Relaxed structures from a DFT study of the N-terminated rock-salt TaN(111) / L12 Al3Sc(111) junction

They can include metastable forms and reference structures, such as a clean host or a free molecule. Learned potentials proposed many of the starting structures, and made any amorphous part.

The stack (Al57N52Sc19Ta52), relaxed in r2SCAN under constraints:
180
Lattice="11.384 0 0 -5.692 9.8588 0 0 0 33" pbc="T T F"
Ta 1.751 0.506 6.5
Ta 10.07 1.264 6.5
Ta 7.006 2.022 6.5
Ta 3.941 2.781 6.5
Ta 0.876 3.539 6.5
Ta -2.189 4.297 6.5
Ta 6.13 5.056 6.5
Ta 3.065 5.814 6.5
Ta 0 6.573 6.5
Ta -3.065 7.331 6.5
Ta 5.254 8.089 6.5
Ta 2.189 8.848 6.5
Ta -0.876 9.606 6.5
N 6.568 0.253 7.742
N 3.503 1.011 7.742
N 0.438 1.77 7.742
N 8.757 2.528 7.742
N 5.692 3.286 7.742
N 2.627 4.045 7.742
N -0.438 4.803 7.742
N 7.881 5.561 7.742
N 4.816 6.32 7.742
N 1.751 7.078 7.742
N -1.314 7.836 7.742
N -4.378 8.595 7.742
N 3.941 9.353 7.742
Ta 0 0 8.984
Ta 8.319 0.758 8.984
Ta 5.254 1.517 8.984
Ta 2.189 2.275 8.984
Ta -0.876 3.033 8.984
Ta 7.443 3.792 8.984
Ta 4.378 4.55 8.984
Ta 1.314 5.309 8.984
Ta -1.751 6.067 8.984
Ta 6.568 6.825 8.984
Ta 3.503 7.584 8.984
Ta 0.438 8.342 8.984
Ta -2.627 9.1 8.984
N 1.643 0.616 10.189
N 10.17 1.304 10.201
N 6.913 2.086 10.203
N 4.024 2.663 10.245
N 0.729 3.525 10.246
N -2.238 4.27 10.246
N 6.095 4.912 10.19
N 3.123 5.946 10.247
N 0.147 6.613 10.188
N -3.072 7.323 10.214
N 5.251 8.142 10.245
N 2.177 8.74 10.2
N -0.832 9.581 10.245
Ta 2.623 4.045 11.173
Ta 6.755 0.276 11.471
Ta 8.681 2.344 11.466
Ta 7.708 5.621 11.541
Ta -1.29 7.657 11.521
Ta -4.244 8.713 11.525
Ta 3.818 9.506 11.473
Ta 3.349 0.869 11.566
Ta -0.491 5.006 11.559
Ta 5.011 6.26 11.562
Ta 0.386 1.755 11.697
Ta 5.722 3.255 11.699
Ta 1.756 7.128 11.698
N 5.239 1.372 12.581
N 2.243 2.394 12.641
N -1.001 3.115 12.579
N 4.239 4.547 12.643
N 1.38 5.197 12.64
N 3.628 7.645 12.581
N 7.603 3.813 12.742
N 0.324 8.471 12.74
N 5.629 9.704 12.741
N -1.934 6.038 12.805
N 6.623 7.001 12.802
N -2.517 8.956 12.801
N 8.315 0.76 12.965
Ta 4.042 2.757 13.841
Ta 0.793 3.458 13.844
Ta 3.025 5.921 13.843
Ta 1.763 0.502 13.902
Ta 6.119 5.074 13.902
Ta -0.015 6.563 13.901
Ta 10.226 1.36 14.007
Ta 6.837 2.114 14.005
Ta 2.183 8.664 14.005
Ta -1.978 4.251 14.074
Ta -3.076 7.332 14.121
Ta 5.102 7.923 14.075
Ta -0.957 9.816 14.074
N 6.462 0.285 15.134
N 8.825 2.596 15.137
N 2.622 4.046 15.08
N 7.915 5.558 15.088
N -1.339 7.871 15.086
N -4.407 8.564 15.092
N 3.956 9.255 15.134
N 3.423 1.167 15.234
N 0.635 1.829 15.224
N 5.531 3.431 15.222
N -0.277 4.788 15.233
N 4.712 6.18 15.234
N 1.693 6.871 15.223
Al 2.241 2.343 16.254
Al 4.282 4.569 16.252
Al 1.331 5.222 16.252
Sc 5.151 1.733 16.56
Sc -0.649 3 16.56
Sc 3.352 7.399 16.555
Al 9.832 0.132 16.891
Al 8.084 2.398 16.891
Al 8.037 5.233 16.882
Al -1.131 8.14 16.881
Al -4.765 8.618 16.884
Al 1.3 9.6 16.89
Sc 2.597 4.041 18.742
Al 1.147 1.585 18.904
Al 5.448 4.012 18.905
Al 1.193 6.526 18.9
Al -1.664 6.471 18.969
Al 6.828 6.514 18.967
Al -3.065 8.995 18.972
Al 3.979 1.563 19.141
Al 6.781 1.567 19.065
Al 9.75 1.658 19.07
Al -0.24 4.08 19.15
Al 4.046 6.478 19.146
Al 2.652 8.898 19.068
Sc 8.286 4.03 19.187
Sc -0.235 8.976 19.186
Sc 5.436 8.977 19.187
Sc 2.565 0.743 21.429
Sc 8.283 0.754 21.401
Al 1.177 3.231 21.386
Al 3.999 3.22 21.381
Sc -0.252 5.713 21.432
Al 2.596 5.669 21.383
Sc 5.459 5.665 21.429
Al -0.249 0.788 21.469
Al 5.418 0.763 21.497
Al -1.66 3.231 21.497
Al 6.828 3.206 21.468
Al -3.099 5.704 21.467
Al -4.508 8.135 21.468
Al -1.698 8.14 21.465
Al 1.196 8.127 21.469
Al 4.016 8.126 21.498
Sc -0.262 2.395 23.838
Al 2.584 2.395 23.838
Sc 5.43 2.395 23.838
Al 8.276 2.395 23.838
Al -1.685 4.86 23.838
Al 1.161 4.86 23.838
Al 4.007 4.86 23.838
Al 6.853 4.86 23.838
Sc -3.108 7.325 23.838
Al -0.262 7.325 23.838
Sc 2.584 7.325 23.838
Al 5.43 7.325 23.838
Al -4.531 9.789 23.838
Al -1.685 9.789 23.838
Al 1.161 9.789 23.838
Al 4.007 9.789 23.838
Al 1.161 1.574 26.211
Al 4.007 1.574 26.211
Al 6.853 1.574 26.211
Al 9.699 1.574 26.211
Al -0.262 4.038 26.211
Sc 2.584 4.038 26.211
Al 5.43 4.038 26.211
Sc 8.276 4.038 26.211
Al -1.685 6.503 26.211
Al 1.161 6.503 26.211
Al 4.007 6.503 26.211
Al 6.853 6.503 26.211
Al -3.108 8.968 26.211
Sc -0.262 8.968 26.211
Al 2.584 8.968 26.211
Sc 5.43 8.968 26.211

The stack (Al57N52Sc19Ta52), relaxed in r2SCAN under constraints:
180
Lattice="11.384 0 0 -5.692 9.8588 0 0 0 33" pbc="T T F"
Ta 1.751 0.506 6.5
Ta 10.07 1.264 6.5
Ta 7.006 2.022 6.5
Ta 3.941 2.781 6.5
Ta 0.876 3.539 6.5
Ta -2.189 4.297 6.5
Ta 6.13 5.056 6.5
Ta 3.065 5.814 6.5
Ta 0 6.573 6.5
Ta -3.065 7.331 6.5
Ta 5.254 8.089 6.5
Ta 2.189 8.848 6.5
Ta -0.876 9.606 6.5
N 6.568 0.253 7.742
N 3.503 1.011 7.742
N 0.438 1.77 7.742
N 8.757 2.528 7.742
N 5.692 3.286 7.742
N 2.627 4.045 7.742
N -0.438 4.803 7.742
N 7.881 5.561 7.742
N 4.816 6.32 7.742
N 1.751 7.078 7.742
N -1.314 7.836 7.742
N -4.378 8.595 7.742
N 3.941 9.353 7.742
Ta 0 0 8.984
Ta 8.319 0.758 8.984
Ta 5.254 1.517 8.984
Ta 2.189 2.275 8.984
Ta -0.876 3.033 8.984
Ta 7.443 3.792 8.984
Ta 4.378 4.55 8.984
Ta 1.314 5.309 8.984
Ta -1.751 6.067 8.984
Ta 6.568 6.825 8.984
Ta 3.503 7.584 8.984
Ta 0.438 8.342 8.984
Ta -2.627 9.1 8.984
N 6.089 4.958 10.141
N -0.889 9.653 10.143
N 3.998 2.737 10.248
N 0.851 3.688 10.196
N -2.177 4.412 10.217
N 3.065 5.795 10.247
N -0.08 6.498 10.25
N 5.119 8.191 10.203
N 2.323 8.916 10.202
N 1.808 0.407 10.26
N 10.031 1.049 10.277
N 6.989 1.982 10.263
N -3.004 7.318 10.251
Ta 0.438 1.821 11.284
Ta 8.933 2.564 11.376
Ta 4.981 6.356 11.416
Ta 1.652 7.22 11.415
Ta 6.55 0.071 11.499
Ta 7.715 5.496 11.51
Ta -1.222 7.977 11.543
Ta -4.523 8.406 11.502
Ta 2.573 3.901 11.553
Ta 3.626 0.846 11.681
Ta 5.81 3.362 11.674
Ta -0.518 4.741 11.696
Ta 3.9 9.265 11.771
N 2.136 2.032 12.641
N 4.361 4.6 12.6
N 1.291 5.384 12.602
N -1.844 6.144 12.596
N 0.088 0.018 12.717
N 8.264 0.862 12.74
N 5.442 1.526 12.738
N 3.441 7.369 12.685
N -2.756 8.925 12.727
N -0.833 2.806 12.814
N 7.68 3.724 12.773
N 6.594 6.737 12.874
N 0.414 8.276 12.92
Ta 3.923 2.756 13.801
Ta 0.986 3.48 13.798
Ta 3.017 5.681 13.853
Ta 5.188 8.01 13.95
Ta -2.013 4.362 14.006
Ta 6.124 4.89 13.961
Ta -0.085 6.375 14.012
Ta 2.248 8.809 13.992
Ta -0.975 9.665 13.989
Ta 1.849 0.423 14.056
Ta 10.038 0.999 14.084
Ta 7.061 2.097 14.149
Ta -2.933 7.208 14.065
N 6.53 0.272 15.119
N 7.894 5.514 15.095
N 4.679 6.108 15.149
N -1.322 7.811 15.123
N -4.366 8.513 15.061
N 0.647 1.762 15.157
N 8.879 2.525 15.154
N 5.539 3.353 15.212
N 2.639 3.967 15.202
N 1.774 6.797 15.161
N 3.44 1.097 15.254
N -0.218 4.69 15.26
N 3.962 9.151 15.276
Al 2.238 2.244 16.306
Al 4.356 4.532 16.302
Al 1.328 5.232 16.324
Sc -0.662 2.927 16.446
Sc 5.185 1.649 16.48
Sc 3.428 7.368 16.465
Al 8.099 2.362 16.923
Al 8.06 5.198 16.893
Al -1.138 8.136 16.909
Al -4.715 8.472 16.868
Al 1.318 9.534 16.886
Al 9.926 0.083 16.979
Sc 2.647 3.993 18.77
Al 1.191 1.533 18.902
Al 5.503 3.962 18.914
Al 1.24 6.481 18.915
Al -1.616 6.422 18.971
Al 6.882 6.461 18.978
Al -3.021 8.952 18.953
Al 4.035 1.517 19.122
Al 6.826 1.514 19.069
Al 9.797 1.613 19.091
Al -0.194 4.023 19.104
Al 4.093 6.433 19.116
Al 2.702 8.857 19.05
Sc 8.34 3.982 19.19
Sc -0.189 8.93 19.193
Sc 5.496 8.916 19.195
Sc 2.615 0.69 21.418
Sc 8.327 0.699 21.404
Al 1.216 3.175 21.374
Al 4.045 3.167 21.381
Al 2.642 5.617 21.379
Sc 5.501 5.617 21.422
Sc -0.208 5.653 21.422
Al -0.204 0.73 21.476
Al 5.463 0.714 21.496
Al -1.612 3.175 21.495
Al 6.874 3.155 21.471
Al -3.053 5.65 21.467
Al -4.463 8.084 21.471
Al -1.651 8.086 21.463
Al 1.239 8.073 21.472
Al 4.056 8.071 21.493
Sc -0.219 2.342 23.836
Al 2.627 2.342 23.836
Sc 5.473 2.342 23.836
Al 8.319 2.342 23.836
Al -1.642 4.807 23.836
Al 1.204 4.807 23.836
Al 4.05 4.807 23.836
Al 6.896 4.807 23.836
Sc -3.065 7.271 23.836
Al -0.219 7.271 23.836
Sc 2.627 7.271 23.836
Al 5.473 7.271 23.836
Al -4.488 9.736 23.836
Al -1.642 9.736 23.836
Al 1.204 9.736 23.836
Al 4.05 9.736 23.836
Al 1.204 1.52 26.208
Al 4.05 1.52 26.208
Al 6.896 1.52 26.208
Al 9.742 1.52 26.208
Al -0.219 3.985 26.208
Sc 2.627 3.985 26.208
Al 5.473 3.985 26.208
Sc 8.319 3.985 26.208
Al -1.642 6.45 26.208
Al 1.204 6.45 26.208
Al 4.05 6.45 26.208
Al 6.896 6.45 26.208
Al -3.065 8.914 26.208
Sc -0.219 8.914 26.208
Al 2.627 8.914 26.208
Sc 5.473 8.914 26.208

The stack (Al57N52Sc19Ta52), relaxed in r2SCAN under constraints:
180
Lattice="11.384 0 0 -5.692 9.8588 0 0 0 33" pbc="T T F"
Ta 1.751 0.506 6.5
Ta 10.07 1.264 6.5
Ta 7.006 2.022 6.5
Ta 3.941 2.781 6.5
Ta 0.876 3.539 6.5
Ta -2.189 4.297 6.5
Ta 6.13 5.056 6.5
Ta 3.065 5.814 6.5
Ta 0 6.573 6.5
Ta -3.065 7.331 6.5
Ta 5.254 8.089 6.5
Ta 2.189 8.848 6.5
Ta -0.876 9.606 6.5
N 6.568 0.253 7.742
N 3.503 1.011 7.742
N 0.438 1.77 7.742
N 8.757 2.528 7.742
N 5.692 3.286 7.742
N 2.627 4.045 7.742
N -0.438 4.803 7.742
N 7.881 5.561 7.742
N 4.816 6.32 7.742
N 1.751 7.078 7.742
N -1.314 7.836 7.742
N -4.378 8.595 7.742
N 3.941 9.353 7.742
Ta 0 0 8.984
Ta 8.319 0.758 8.984
Ta 5.254 1.517 8.984
Ta 2.189 2.275 8.984
Ta -0.876 3.033 8.984
Ta 7.443 3.792 8.984
Ta 4.378 4.55 8.984
Ta 1.314 5.309 8.984
Ta -1.751 6.067 8.984
Ta 6.568 6.825 8.984
Ta 3.503 7.584 8.984
Ta 0.438 8.342 8.984
Ta -2.627 9.1 8.984
N 1.909 0.543 10.221
N 9.991 1.351 10.223
N 6.957 1.89 10.224
N -2.095 4.361 10.237
N 6.023 5.174 10.215
N -0.062 6.436 10.212
N 5.248 7.99 10.228
N 2.344 8.885 10.228
N -0.969 9.639 10.232
N 4.055 2.702 10.261
N 0.751 3.478 10.257
N 3.084 5.95 10.256
N -3.061 7.33 10.265
Ta 2.627 4.049 11.221
Ta 6.55 0.043 11.439
Ta 8.598 2.64 11.428
Ta 0.422 1.569 11.491
Ta 5.885 3.37 11.481
Ta 7.798 5.427 11.512
Ta 1.589 7.206 11.455
Ta -1.158 7.833 11.542
Ta -4.463 8.726 11.498
Ta 4.14 9.443 11.474
Ta 3.553 0.998 11.714
Ta -0.446 4.786 11.71
Ta 4.813 6.363 11.713
N 5.469 1.534 12.617
N 2.148 2.348 12.648
N -0.955 2.87 12.608
N 4.348 4.469 12.644
N 3.385 7.74 12.618
N 8.333 0.761 12.737
N 1.421 5.335 12.652
N -1.86 6.105 12.709
N 6.674 6.895 12.716
N -2.619 8.979 12.712
N 7.561 3.785 12.928
N 0.421 8.416 12.941
N 5.677 9.774 12.95
Ta 3.997 2.687 13.843
Ta 0.789 3.549 13.841
Ta 6.114 5.084 13.944
Ta 3.152 5.902 13.851
Ta 1.828 0.515 13.961
Ta -1.947 4.299 14.042
Ta -0.014 6.519 13.952
Ta 5.153 7.897 14.039
Ta -0.966 9.797 14.032
Ta 10.187 1.366 14.091
Ta 6.897 2.06 14.098
Ta -3.044 7.33 14.089
Ta 2.246 8.717 14.119
N 2.644 4.043 15.058
N 7.931 5.586 15.075
N -1.342 7.854 15.081
N -4.353 8.544 15.08
N 6.558 0.284 15.154
N 0.608 1.858 15.18
N 8.817 2.545 15.153
N 5.562 3.374 15.177
N 1.764 6.905 15.172
N 3.958 9.32 15.152
N 3.382 1.166 15.295
N -0.212 4.849 15.292
N 4.777 6.122 15.293
Al 2.22 2.376 16.271
Al 4.321 4.516 16.274
Al 1.415 5.257 16.27
Sc 5.149 1.661 16.534
Sc -0.66 3.076 16.542
Sc 3.45 7.397 16.554
Al 9.904 0.139 16.93
Al 8.104 2.417 16.93
Al 8.121 5.25 16.865
Al -1.128 8.202 16.867
Al -4.735 8.553 16.868
Al 1.345 9.584 16.929
Sc 2.667 4.055 18.752
Al 1.211 1.6 18.905
Al 5.52 4.023 18.901
Al 1.27 6.543 18.901
Al -1.591 6.489 18.963
Al 6.905 6.523 18.97
Al -3.01 9.012 18.964
Al 6.839 1.573 19.078
Al 9.814 1.676 19.075
Al -0.168 4.097 19.146
Al 2.723 8.912 19.081
Al 4.047 1.578 19.153
Sc 8.359 4.051 19.185
Al 4.123 6.488 19.155
Sc -0.18 8.982 19.186
Sc 5.51 8.987 19.188
Sc 2.642 0.757 21.434
Sc 8.362 0.77 21.409
Al 1.255 3.249 21.383
Al 4.077 3.235 21.385
Sc -0.173 5.73 21.432
Al 2.677 5.684 21.386
Sc 5.541 5.682 21.435
Al -0.17 0.803 21.469
Al 5.494 0.777 21.499
Al -1.581 3.249 21.497
Al 6.908 3.224 21.469
Al -3.018 5.721 21.467
Al 1.272 8.144 21.47
Al 4.096 8.142 21.5
Al -4.428 8.152 21.468
Al -1.621 8.155 21.467
Sc -0.174 2.415 23.838
Al 2.672 2.415 23.838
Sc 5.518 2.415 23.838
Al 8.364 2.415 23.838
Al -1.597 4.879 23.838
Al 1.249 4.879 23.838
Al 4.095 4.879 23.838
Al 6.941 4.879 23.838
Sc -3.02 7.344 23.838
Al -0.174 7.344 23.838
Sc 2.672 7.344 23.838
Al 5.518 7.344 23.838
Al -4.443 9.809 23.838
Al -1.597 9.809 23.838
Al 1.249 9.809 23.838
Al 4.095 9.809 23.838
Al 1.249 1.593 26.211
Al 4.095 1.593 26.211
Al 6.941 1.593 26.211
Al 9.787 1.593 26.211
Al -0.174 4.058 26.211
Sc 2.672 4.058 26.211
Al 5.518 4.058 26.211
Sc 8.364 4.058 26.211
Al -1.597 6.522 26.211
Al 1.249 6.522 26.211
Al 4.095 6.522 26.211
Al 6.941 6.522 26.211
Al -3.02 8.987 26.211
Sc -0.174 8.987 26.211
Al 2.672 8.987 26.211
Sc 5.518 8.987 26.211

The stack (Al57N52Sc19Ta52), relaxed in r2SCAN under constraints:
180
Lattice="11.384 0 0 -5.692 9.8588 0 0 0 33" pbc="T T F"
Ta 1.751 0.506 6.5
Ta 10.07 1.264 6.5
Ta 7.006 2.022 6.5
Ta 3.941 2.781 6.5
Ta 0.876 3.539 6.5
Ta -2.189 4.297 6.5
Ta 6.13 5.056 6.5
Ta 3.065 5.814 6.5
Ta 0 6.573 6.5
Ta -3.065 7.331 6.5
Ta 5.254 8.089 6.5
Ta 2.189 8.848 6.5
Ta -0.876 9.606 6.5
N 6.568 0.253 7.742
N 3.503 1.011 7.742
N 0.438 1.77 7.742
N 8.757 2.528 7.742
N 5.692 3.286 7.742
N 2.627 4.045 7.742
N -0.438 4.803 7.742
N 7.881 5.561 7.742
N 4.816 6.32 7.742
N 1.751 7.078 7.742
N -1.314 7.836 7.742
N -4.378 8.595 7.742
N 3.941 9.353 7.742
Ta 0 0 8.984
Ta 8.319 0.758 8.984
Ta 5.254 1.517 8.984
Ta 2.189 2.275 8.984
Ta -0.876 3.033 8.984
Ta 7.443 3.792 8.984
Ta 4.378 4.55 8.984
Ta 1.314 5.309 8.984
Ta -1.751 6.067 8.984
Ta 6.568 6.825 8.984
Ta 3.503 7.584 8.984
Ta 0.438 8.342 8.984
Ta -2.627 9.1 8.984
N 1.742 0.494 10.247
N 10.223 1.298 10.198
N 6.886 2.131 10.238
N 4.031 2.678 10.243
N -2.234 4.287 10.248
N 6.124 4.949 10.181
N 0.092 6.613 10.19
N -3.05 7.375 10.175
N 5.193 8.158 10.228
N 2.159 8.707 10.2
N 0.727 3.538 10.254
N 3.099 5.942 10.254
N -0.895 9.592 10.264
Ta 2.618 4.043 11.206
Ta 6.721 0.284 11.412
Ta 8.711 2.355 11.409
Ta 3.783 9.522 11.428
Ta 7.785 5.677 11.507
Ta 4.986 6.332 11.506
Ta -1.343 7.698 11.548
Ta -0.527 4.995 11.573
Ta -4.401 8.476 11.567
Ta 3.456 0.982 11.662
Ta 0.465 1.727 11.682
Ta 5.647 3.394 11.688
Ta 1.679 7.095 11.691
N -0.959 3.087 12.522
N 3.549 7.648 12.529
N 5.401 1.522 12.669
N 2.21 2.453 12.697
N 7.558 3.753 12.706
N 4.154 4.672 12.692
N 1.326 5.159 12.68
N 0.331 8.503 12.728
N 5.59 9.724 12.692
N -2.698 8.923 12.801
N 8.265 0.805 12.906
N -1.957 6.159 12.894
N 6.696 6.845 12.951
Ta 3.976 2.793 13.831
Ta 1.728 0.537 13.899
Ta 0.724 3.446 13.912
Ta 6.06 4.975 13.921
Ta 2.941 6.018 13.9
Ta -0.024 6.583 13.912
Ta 5.117 7.979 13.937
Ta -1.047 9.78 13.929
Ta 10.147 1.37 13.958
Ta -2.035 4.282 13.97
Ta 2.215 8.767 13.987
Ta 6.901 2.096 14.194
Ta -3.112 7.3 14.488
N -1.282 7.928 15.047
N -4.508 8.647 15.043
N 6.455 0.2 15.126
N 7.847 5.415 15.051
N 3.998 9.352 15.139
N 3.384 1.181 15.211
N 8.815 2.578 15.152
N 5.441 3.445 15.246
N 2.556 4.089 15.192
N -0.31 4.855 15.231
N 4.689 6.224 15.191
N 0.493 1.721 15.371
N 1.605 7.087 15.382
Al 2.189 2.297 16.293
Al 4.252 4.607 16.271
Al 1.288 5.314 16.294
Sc 5.192 1.581 16.462
Sc -0.833 3.185 16.51
Sc 3.585 7.588 16.469
Al 0.836 8.722 16.519
Al 10.771 0.259 16.559
Al 7.858 2.669 16.802
Al 8.108 5.526 16.891
Al -1.689 7.995 16.902
Al -4.467 8.195 16.887
Al 9.666 1.55 18.831
Sc 2.566 4.005 18.783
Al 1.11 1.559 18.895
Al 5.421 3.971 18.883
Al 1.158 6.478 18.92
Al 2.564 8.932 18.877
Al 6.774 1.51 18.995
Al -1.668 6.41 19.025
Al 6.782 6.446 19.01
Al -3.115 8.97 19.033
Al 3.967 1.526 19.069
Sc 8.276 3.995 19.132
Al 3.993 6.457 19.074
Sc -0.289 8.922 19.073
Sc 5.4 8.925 19.067
Al -0.27 4.008 19.154
Sc 8.269 0.71 21.318
Al 3.983 3.176 21.341
Al 2.572 5.634 21.346
Al -0.283 0.742 21.387
Sc 2.55 0.71 21.388
Al 5.407 0.716 21.437
Al 1.158 3.186 21.364
Al 6.811 3.153 21.412
Sc 5.423 5.627 21.384
Al -3.127 5.657 21.438
Sc -0.276 5.66 21.412
Al -4.547 8.104 21.428
Al -1.711 8.102 21.43
Al 1.176 8.097 21.388
Al 3.982 8.098 21.427
Al -1.689 3.172 21.45
Sc -0.283 2.353 23.789
Al 2.563 2.353 23.789
Sc 5.409 2.353 23.789
Al 8.255 2.353 23.789
Al -1.706 4.817 23.789
Al 1.14 4.817 23.789
Al 3.986 4.817 23.789
Al 6.832 4.817 23.789
Sc -3.129 7.282 23.789
Al -0.283 7.282 23.789
Sc 2.563 7.282 23.789
Al 5.409 7.282 23.789
Al -4.552 9.747 23.789
Al -1.706 9.747 23.789
Al 1.14 9.747 23.789
Al 3.986 9.747 23.789
Al 1.14 1.531 26.162
Al 3.986 1.531 26.162
Al 6.832 1.531 26.162
Al 9.678 1.531 26.162
Al -0.283 3.996 26.162
Sc 2.563 3.996 26.162
Al 5.409 3.996 26.162
Sc 8.255 3.996 26.162
Al -1.706 6.46 26.162
Al 1.14 6.46 26.162
Al 3.986 6.46 26.162
Al 6.832 6.46 26.162
Al -3.129 8.925 26.162
Sc -0.283 8.925 26.162
Al 2.563 8.925 26.162
Sc 5.409 8.925 26.162

The stack (Al57N52Sc19Ta52), relaxed in r2SCAN under constraints:
180
Lattice="11.384 0 0 -5.692 9.8588 0 0 0 33" pbc="T T F"
Ta 1.751 0.506 6.5
Ta 10.07 1.264 6.5
Ta 7.006 2.022 6.5
Ta 3.941 2.781 6.5
Ta 0.876 3.539 6.5
Ta -2.189 4.297 6.5
Ta 6.13 5.056 6.5
Ta 3.065 5.814 6.5
Ta 0 6.573 6.5
Ta -3.065 7.331 6.5
Ta 5.254 8.089 6.5
Ta 2.189 8.848 6.5
Ta -0.876 9.606 6.5
N 6.568 0.253 7.742
N 3.503 1.011 7.742
N 0.438 1.77 7.742
N 8.757 2.528 7.742
N 5.692 3.286 7.742
N 2.627 4.045 7.742
N -0.438 4.803 7.742
N 7.881 5.561 7.742
N 4.816 6.32 7.742
N 1.751 7.078 7.742
N -1.314 7.836 7.742
N -4.378 8.595 7.742
N 3.941 9.353 7.742
Ta 0 0 8.984
Ta 8.319 0.758 8.984
Ta 5.254 1.517 8.984
Ta 2.189 2.275 8.984
Ta -0.876 3.033 8.984
Ta 7.443 3.792 8.984
Ta 4.378 4.55 8.984
Ta 1.314 5.309 8.984
Ta -1.751 6.067 8.984
Ta 6.568 6.825 8.984
Ta 3.503 7.584 8.984
Ta 0.438 8.342 8.984
Ta -2.627 9.1 8.984
N 10.025 1.271 10.116
N 4.017 2.859 10.139
N 1.713 0.488 10.242
N 7.026 2.138 10.241
N 6.079 4.85 10.24
N 0.041 6.634 10.246
N -2.921 7.377 10.178
N 5.13 8.222 10.234
N 0.869 3.54 10.271
N -2.141 4.248 10.267
N 2.997 5.788 10.268
N 2.192 8.731 10.27
N -0.958 9.481 10.267
Ta 6.521 0.307 11.324
Ta 7.766 5.638 11.327
Ta 4.938 6.345 11.33
Ta 3.525 1.132 11.409
Ta -4.415 8.393 11.403
Ta 0.236 1.68 11.525
Ta 8.812 2.42 11.595
Ta 2.716 3.862 11.599
Ta -0.39 4.941 11.607
Ta 3.837 9.537 11.564
Ta 5.606 3.187 11.679
Ta -1.353 7.737 11.716
Ta 1.739 7.038 11.776
N -2.734 9.154 12.546
N 7.479 3.818 12.567
N 2.069 2.098 12.658
N -0.779 3.152 12.735
N 4.353 4.73 12.722
N -1.947 5.873 12.742
N 3.605 7.618 12.651
N 5.671 9.71 12.711
N 8.065 0.631 12.844
N 5.192 1.282 12.806
N 1.449 5.179 12.777
N 6.524 6.766 12.757
N 0.428 8.378 12.779
Ta 1.772 0.379 13.948
Ta 10.017 1.313 13.863
Ta 3.859 2.77 13.895
Ta -0.091 6.402 13.916
Ta -3.048 7.356 13.914
Ta 6.927 2.072 13.964
Ta 1.036 3.454 14.017
Ta -2.321 4.083 14.005
Ta 6.159 4.873 13.956
Ta -1.077 9.369 14.013
Ta 3.052 6.003 14.097
Ta 2.153 8.675 14.135
Ta 4.959 8.206 14.164
N 3.419 0.938 15.025
N 0.454 1.703 14.983
N -4.479 8.567 14.998
N 7.877 5.467 15.121
N 4.873 6.347 15.098
N 6.367 0.103 15.231
N 5.566 3.271 15.226
N 2.783 4.042 15.245
N -0.393 4.599 15.197
N 3.814 9.52 15.226
N 8.711 2.414 15.252
N 1.604 6.966 15.334
N -1.487 7.57 15.286
Sc 1.43 5.141 16.445
Sc 0.208 8.16 16.425
Al 9.014 0.997 16.578
Al 4.246 3.671 16.62
Sc 7.347 3.755 16.572
Al -2.591 6.414 16.58
Al 6.004 1.169 16.772
Al 0.382 1.402 16.831
Al -1.131 3.796 16.775
Al 5.53 6.281 16.845
Al -4.226 8.661 16.845
Al 3.16 1.096 16.867
Sc -1.18 2.1 19.035
Al 7.373 2.075 18.987
Al 1.706 2.153 19.036
Al 5.899 4.54 18.989
Al -2.614 4.568 18.972
Al 3.086 4.597 18.992
Al -1.153 6.999 18.974
Sc 7.307 6.994 19.025
Al -2.578 9.403 19.04
Al 3.045 9.457 18.988
Al 5.849 9.481 19.033
Sc 4.534 2.068 19.055
Al 0.273 4.571 19.085
Al 4.429 7.1 19.111
Al 0.254 9.438 19.078
Sc 1.65 7.013 19.2
Sc 1.652 0.442 21.419
Al 4.499 0.428 21.439
Al 10.184 0.439 21.431
Sc 7.344 0.458 21.419
Al 0.24 2.915 21.435
Al 3.075 2.909 21.439
Al 5.933 2.912 21.442
Al 8.763 2.916 21.438
Sc -1.2 5.373 21.402
Sc 4.503 5.364 21.411
Al 7.343 5.363 21.434
Al -2.619 7.832 21.432
Al 5.911 7.84 21.437
Al 1.653 5.353 21.485
Al 0.212 7.843 21.481
Al 3.076 7.85 21.493
Al 0.229 1.262 23.833
Al 3.075 1.262 23.833
Al 5.921 1.262 23.833
Al 8.767 1.262 23.833
Al -1.194 3.727 23.833
Sc 1.652 3.727 23.833
Al 4.498 3.727 23.833
Sc 7.344 3.727 23.833
Al -2.617 6.191 23.833
Al 0.229 6.191 23.833
Al 3.075 6.191 23.833
Al 5.921 6.191 23.833
Al -4.04 8.656 23.833
Sc -1.194 8.656 23.833
Al 1.652 8.656 23.833
Sc 4.498 8.656 23.833
Sc -1.194 2.084 26.206
Al 1.652 2.084 26.206
Sc 4.498 2.084 26.206
Al 7.344 2.084 26.206
Al -2.617 4.548 26.206
Al 0.229 4.548 26.206
Al 3.075 4.548 26.206
Al 5.921 4.548 26.206
Sc -4.04 7.013 26.206
Al -1.194 7.013 26.206
Sc 1.652 7.013 26.206
Al 4.498 7.013 26.206
Al -5.463 9.478 26.206
Al -2.617 9.478 26.206
Al 0.229 9.478 26.206
Al 3.075 9.478 26.206
